Relaxed structures: GaP/GaAs on GaAs0.625P0.375(001)

Each layer is strained to the substrate's lattice, and an alloy is one quasirandom cell.

A superlattice of the two layers (As6Ga12P6), relaxed in r2SCAN:
24
Lattice="3.9386 0 0 0 3.9386 0 0 0 33.0924" pbc="T T T"
Ga 0 0 0.684
P 1.969 0 2.012
Ga 1.969 1.969 3.342
P 0 1.969 4.67
Ga 0 0 5.998
P 1.969 0 7.326
Ga 1.969 1.969 8.655
P 0 1.969 9.984
Ga 0 0 11.312
P 1.969 0 12.64
Ga 1.969 1.969 13.968
P 0 1.969 15.299
Ga 0 0 16.627
As 1.969 0 18.057
Ga 1.969 1.969 19.485
As 0 1.969 20.915
Ga 0 0 22.345
As 1.969 0 23.775
Ga 1.969 1.969 25.205
As 0 1.969 26.634
Ga 0 0 28.063
As 1.969 0 29.492
Ga 1.969 1.969 30.92
As 0 1.969 32.347
